Relaxed crystal structures

Na2FeO3 (P-3m1), relaxed in r2SCAN+U:
{"group": "P-3m1", "cell": {"a": 3.032, "c": 8.468}, "sites": [["Na", "2d", "1/3", "2/3", 0.3201], ["Fe", "1a", 0, 0, 0], ["O", "1b", 0, 0, 0.5], ["O", "2d", "1/3", "2/3", 0.8731]]}

NaFe5O8 (F-43m), relaxed in r2SCAN+U:
{"group": "F-43m", "cell": {"a": 8.541}, "sites": [["Na", "4a", 0, 0, 0], ["Fe", "4c", 0.25, 0.25, 0.25], ["Fe", "16e", 0.6284, 0.6284, 0.6284], ["O", "16e", 0.859, 0.859, 0.859], ["O", "16e", 0.381, 0.381, 0.381]]}

NaFe11O16 (C2), relaxed in r2SCAN+U:
{"group": "C2", "cell": {"a": 8.516, "b": 8.523, "c": 8.456, "beta": 90.07}, "sites": [["Na", "2a", 0, 0, 0], ["Fe", "2b", 0, 0.5018, 0.5], ["Fe", "4c", 0.2514, 0.2453, 0.2488], ["Fe", "4c", 0.6271, 0.6251, 0.6197], ["Fe", "4c", 0.3732, 0.3718, 0.6228], ["Fe", "4c", 0.6288, 0.1255, 0.1293], ["Fe", "4c", 0.3732, 0.8701, 0.1303], ["O", "4c", 0.8576, 0.8564, 0.8524], ["O", "4c", 0.1436, 0.143, 0.8543], ["O", "4c", 0.8685, 0.3785, 0.3715], ["O", "4c", 0.1198, 0.6303, 0.3676], ["O", "4c", 0.3818, 0.3698, 0.3832], ["O", "4c", 0.1272, 0.1141, 0.3788], ["O", "4c", 0.1188, 0.3794, 0.1187], ["O", "4c", 0.3817, 0.1163, 0.1148]]}

NaFe5O8 (R3m), relaxed in r2SCAN+U:
{"group": "R3m", "cell": {"a": 6.015, "c": 29.452}, "sites": [["Na", "3a", 0, 0, 0], ["Na", "3a", 0, 0, 0.1876], ["Fe", "3a", 0, 0, 0.5036], ["Fe", "3a", 0, 0, 0.309], ["Fe", "3a", 0, 0, 0.69], ["Fe", "3a", 0, 0, 0.8123], ["Fe", "9b", 0.1648, 0.8352, 0.0826], ["Fe", "9b", 0.8323, 0.1677, 0.9175], ["O", "3a", 0, 0, 0.1147], ["O", "3a", 0, 0, 0.3775], ["O", "3a", 0, 0, 0.6256], ["O", "3a", 0, 0, 0.8773], ["O", "9b", 0.8326, 0.1674, 0.0479], ["O", "9b", 0.1656, 0.8344, 0.9525], ["O", "9b", 0.4903, 0.5097, 0.1247], ["O", "9b", 0.1895, 0.8105, 0.2126]]}

NaFe2O3 (P21/m), relaxed in r2SCAN+U:
{"group": "P2_1/m", "cell": {"a": 5.401, "b": 3.051, "c": 7.703, "beta": 90.55}, "sites": [["Na", "2e", 0.2448, 0.25, 0.0037], ["Fe", "2e", 0.591, 0.25, 0.3296], ["Fe", "2e", 0.912, 0.25, 0.6657], ["O", "2e", 0.275, 0.25, 0.4964], ["O", "2e", 0.5671, 0.25, 0.7981], ["O", "2e", 0.9082, 0.25, 0.2096]]}

NaFe5WO11 (P63mc), relaxed in r2SCAN+U:
{"group": "P6_3mc", "cell": {"a": 5.834, "c": 13.766}, "sites": [["Na", "2b", "1/3", "2/3", 0.255], ["W", "2a", 0, 0, 0.1184], ["Fe", "2a", 0, 0, 0.3297], ["Fe", "2b", "2/3", "1/3", 0.1932], ["Fe", "6c", 0.5023, 0.4977, 0.9636], ["O", "6c", 0.16, 0.84, 0.0528], ["O", "6c", 0.8512, 0.1488, 0.2156], ["O", "6c", 0.1711, 0.8289, 0.389], ["O", "2b", "2/3", "1/3", 0.0514], ["O", "2b", "2/3", "1/3", 0.397]]}

NaFe5O8 (R3m), relaxed in r2SCAN:
{"group": "R3m", "cell": {"a": 5.982, "c": 29.379}, "sites": [["Na", "3a", 0, 0, 0], ["Na", "3a", 0, 0, 0.1873], ["Fe", "3a", 0, 0, 0.5035], ["Fe", "3a", 0, 0, 0.3093], ["Fe", "3a", 0, 0, 0.6899], ["Fe", "3a", 0, 0, 0.8122], ["Fe", "9b", 0.1649, 0.8351, 0.0826], ["Fe", "9b", 0.8328, 0.1672, 0.9175], ["O", "3a", 0, 0, 0.1147], ["O", "3a", 0, 0, 0.377], ["O", "3a", 0, 0, 0.6259], ["O", "3a", 0, 0, 0.8771], ["O", "9b", 0.8318, 0.1682, 0.0479], ["O", "9b", 0.1663, 0.8337, 0.9523], ["O", "9b", 0.4907, 0.5093, 0.1248], ["O", "9b", 0.1894, 0.8106, 0.2125]]}

NaFe5O8 (P4332), relaxed in r2SCAN+U:
{"group": "P4_332", "cell": {"a": 8.454}, "sites": [["Na", "4b", 0.625, 0.625, 0.625], ["Fe", "12d", 0.125, 0.373, 0.877], ["Fe", "8c", 0.9974, 0.9974, 0.9974], ["O", "8c", 0.3839, 0.3839, 0.3839], ["O", "24e", 0.1094, 0.1424, 0.3841]]}

NaFe5O8 (Pmna), relaxed in r2SCAN+U:
{"group": "Pmna", "cell": {"a": 5.964, "b": 6.006, "c": 8.422}, "sites": [["Na", "2b", 0.5, 0, 0], ["Fe", "2c", 0.5, 0.5, 0], ["Fe", "4g", 0.25, 0.7562, 0.25], ["Fe", "4h", 0, 0.2546, 0.1178], ["O", "4h", 0, 0.5095, 0.2591], ["O", "4h", 0, 0.9798, 0.231], ["O", "8i", 0.2533, 0.2735, 0.9866]]}
